Relaxed crystal structures

KMgFe(PO4)2 (P21/c), relaxed in r2SCAN+U:
{"group": "P2_1/c", "cell": {"a": 5.177, "b": 14.529, "c": 9.208, "beta": 104.97}, "sites": [["K", "4e", 0.1718, 0.1785, 0.3212], ["Mg", "4e", 0.2415, 0.0487, 0.9668], ["Fe", "4e", 0.2281, 0.6283, 0.8839], ["P", "4e", 0.2568, 0.6728, 0.5371], ["P", "4e", 0.3084, 0.0071, 0.6808], ["O", "4e", 0.0592, 0.0491, 0.7241], ["O", "4e", 0.0879, 0.5869, 0.4716], ["O", "4e", 0.1144, 0.7438, 0.9453], ["O", "4e", 0.2276, 0.581, 0.0901], ["O", "4e", 0.2381, 0.6895, 0.6988], ["O", "4e", 0.4163, 0.0782, 0.5874], ["O", "4e", 0.4539, 0.166, 0.9703], ["O", "4e", 0.4993, 0.0115, 0.1659]]}

BaFe2(PO4)2 (P1), relaxed in r2SCAN+U:
{"group": "P1", "cell": {"a": 4.882, "b": 4.887, "c": 8.27, "alpha": 73.25, "beta": 73.7, "gamma": 60.16}, "sites": [["Ba", "1a", 0, 0, 0], ["Fe", "1a", 0.1735, 0.1595, 0.4894], ["Fe", "1a", 0.8272, 0.8335, 0.5102], ["P", "1a", 0.4178, 0.4208, 0.7272], ["P", "1a", 0.5768, 0.5699, 0.2721], ["O", "1a", 0.1421, 0.4267, 0.6648], ["O", "1a", 0.2464, 0.8391, 0.335], ["O", "1a", 0.3631, 0.359, 0.9209], ["O", "1a", 0.4231, 0.7505, 0.6581], ["O", "1a", 0.5653, 0.2433, 0.3321], ["O", "1a", 0.6503, 0.6386, 0.0785], ["O", "1a", 0.7421, 0.147, 0.6606], ["O", "1a", 0.8448, 0.5562, 0.3472]]}

CaFeO3 (P21/c), relaxed in HSE06:
{"group": "P2_1/n", "cell": {"a": 5.295, "b": 5.34, "c": 7.499, "beta": 90.11}, "sites": [["Ca", "4e", 0.9929, 0.0373, 0.2501], ["Fe", "2b", 0.5, 0, 0], ["Fe", "2c", 0, 0.5, 0], ["O", "4e", 0.294, 0.7212, 0.9648], ["O", "4e", 0.2217, 0.2074, 0.9652], ["O", "4e", 0.0668, 0.4872, 0.2571]]}

La2FeCrO6 (P21/c), relaxed in r2SCAN+U:
{"group": "P2_1/n", "cell": {"a": 5.538, "b": 5.546, "c": 7.826, "beta": 90.03}, "sites": [["La", "4e", 0.9937, 0.0297, 0.2501], ["Cr", "2b", 0.5, 0, 0], ["Fe", "2c", 0, 0.5, 0], ["O", "4e", 0.2849, 0.7193, 0.9605], ["O", "4e", 0.2199, 0.2153, 0.9605], ["O", "4e", 0.074, 0.4863, 0.2522]]}

SrLaMnFeO6 (R3), relaxed in r2SCAN+U:
{"group": "R3", "cell": {"a": 5.49, "c": 13.322}, "sites": [["La", "3a", 0, 0, 0.25], ["Sr", "3a", 0, 0, 0.7497], ["Fe", "3a", 0, 0, -0.0001], ["Mn", "3a", 0, 0, 0.4996], ["O", "9b", 0.4494, 0.9929, 0.2483], ["O", "9b", 0.5399, 0.0072, 0.7512]]}

BaLaMnFeO6 (R3), relaxed in r2SCAN+U:
{"group": "R3", "cell": {"a": 5.549, "c": 13.547}, "sites": [["La", "3a", 0, 0, 0.25], ["Ba", "3a", 0, 0, 0.7497], ["Fe", "3a", 0, 0, -0.0003], ["Mn", "3a", 0, 0, 0.4994], ["O", "9b", 0.4553, 0.9929, 0.248], ["O", "9b", 0.5207, 0.0072, 0.7509]]}

CaYNiFeO6 (Pc), relaxed in r2SCAN+U:
{"group": "Pn", "cell": {"a": 5.251, "b": 5.442, "c": 7.479, "beta": 89.85}, "sites": [["Y", "2a", 0.983, 0.8138, 0.25], ["Ca", "2a", 0.0108, 0.6951, 0.7515], ["Fe", "2a", 0.4985, 0.7463, 0.0012], ["Ni", "2a", -0.0019, 0.2549, 0.0008], ["O", "2a", 0.3096, 0.4564, 0.9528], ["O", "2a", 0.6996, 0.033, 0.0465], ["O", "2a", 0.2122, 0.9524, 0.9591], ["O", "2a", 0.7934, 0.5578, 0.048], ["O", "2a", 0.0788, 0.2245, 0.2576], ["O", "2a", 0.9031, 0.2717, 0.7446]]}

CaLaNiFeO6 (Pc), relaxed in r2SCAN+U:
{"group": "Pn", "cell": {"a": 5.405, "b": 5.4, "c": 7.618, "beta": 90.1}, "sites": [["La", "2a", 0.994, 0.7725, 0.25], ["Ca", "2a", 0.0051, 0.7137, 0.7506], ["Fe", "2a", 0.4975, 0.7501, -0.0002], ["Ni", "2a", -0.0025, 0.2484, 0.0008], ["O", "2a", 0.2801, 0.4787, 0.9691], ["O", "2a", 0.7071, 0.0267, 0.0377], ["O", "2a", 0.2215, 0.9607, 0.9632], ["O", "2a", 0.7671, 0.531, 0.031], ["O", "2a", 0.0685, 0.2425, 0.2567], ["O", "2a", 0.9395, 0.2624, 0.7442]]}

CaSmNiFeO6 (Pc), relaxed in r2SCAN+U:
{"group": "Pn", "cell": {"a": 5.315, "b": 5.416, "c": 7.542, "beta": 89.98}, "sites": [["Sm", "2a", 0.9877, 0.8006, 0.25], ["Ca", "2a", 0.0092, 0.7015, 0.751], ["Fe", "2a", 0.4992, 0.747, 0.0004], ["Ni", "2a", 0.9989, 0.2526, 0.0007], ["O", "2a", 0.299, 0.4639, 0.9591], ["O", "2a", 0.7033, 0.0321, 0.0428], ["O", "2a", 0.2163, 0.9548, 0.9602], ["O", "2a", 0.7848, 0.5479, 0.0412], ["O", "2a", 0.0757, 0.233, 0.2571], ["O", "2a", 0.9195, 0.2667, 0.7442]]}

CaSmNiFeO6 (Pc), relaxed in HSE06:
{"group": "Pn", "cell": {"a": 5.296, "b": 5.421, "c": 7.519, "beta": 90.01}, "sites": [["Sm", "2a", 0.9877, 0.8034, 0.25], ["Ca", "2a", 0.0102, 0.7003, 0.7512], ["Fe", "2a", 0.4999, 0.7469, 0.0006], ["Ni", "2a", 0.9995, 0.2534, 0.0008], ["O", "2a", 0.3058, 0.4677, 0.9583], ["O", "2a", 0.6985, 0.0281, 0.0435], ["O", "2a", 0.2203, 0.9498, 0.9609], ["O", "2a", 0.782, 0.5532, 0.0415], ["O", "2a", 0.0767, 0.2314, 0.2616], ["O", "2a", 0.9192, 0.2685, 0.7402]]}

CaCu3Fe4O12 (Im-3), relaxed in r2SCAN+U:
{"group": "Im-3", "cell": {"a": 7.344}, "sites": [["Ca", "2a", 0, 0, 0], ["Cu", "6b", 0, 0.5, 0.5], ["Fe", "8c", 0.25, 0.25, 0.25], ["O", "24g", 0, 0.1687, 0.313]]}

CaSmNiFeO6 (P21), relaxed in r2SCAN+U:
{"group": "P2_1", "cell": {"a": 5.324, "b": 5.41, "c": 7.551, "beta": 89.92}, "sites": [["Sm", "2a", 0.7404, 0.051, -0.0003], ["Ca", "2a", 0.7613, 0.9554, 0.5008], ["Fe", "2a", 0.2488, 0.0024, 0.7437], ["Ni", "2a", 0.7506, 0.5033, 0.745], ["O", "2a", 0.0526, 0.7155, 0.7137], ["O", "2a", 0.4582, 0.2825, 0.7964], ["O", "2a", 0.9638, 0.2024, 0.7151], ["O", "2a", 0.5306, 0.7945, 0.7952], ["O", "2a", 0.8262, 0.4889, 0.0045], ["O", "2a", 0.6713, 0.5223, 0.4918]]}

CaSmNiFeO6 (P-1), relaxed in r2SCAN+U:
{"group": "P-1", "cell": {"a": 5.326, "b": 5.405, "c": 7.542, "alpha": 90.26, "beta": 89.9, "gamma": 89.92}, "sites": [["Sm", "2i", 0.9902, 0.048, 0.258], ["Ca", "2i", 0.5103, 0.545, 0.2616], ["Fe", "1d", 0.5, 0, 0], ["Fe", "1c", 0, 0.5, 0], ["Ni", "1f", 0.5, 0, 0.5], ["Ni", "1g", 0, 0.5, 0.5], ["O", "2i", 0.2839, 0.7143, 0.9538], ["O", "2i", 0.2056, 0.2056, 0.9644], ["O", "2i", 0.0756, 0.4896, 0.2467], ["O", "2i", 0.2058, 0.2061, 0.5338], ["O", "2i", 0.284, 0.7163, 0.5438], ["O", "2i", 0.4267, 0.9812, 0.248]]}

CaSmNiFeO6 (R3), relaxed in r2SCAN+U:
{"group": "R3", "cell": {"a": 5.405, "c": 12.783}, "sites": [["Sm", "3a", 0, 0, 0.262], ["Ca", "3a", 0, 0, 0.7608], ["Ni", "3a", 0, 0, 0.0114], ["Fe", "3a", 0, 0, 0.5116], ["O", "9b", 0.4234, 0.9903, 0.2611], ["O", "9b", 0.5734, 0.0097, 0.7621]]}
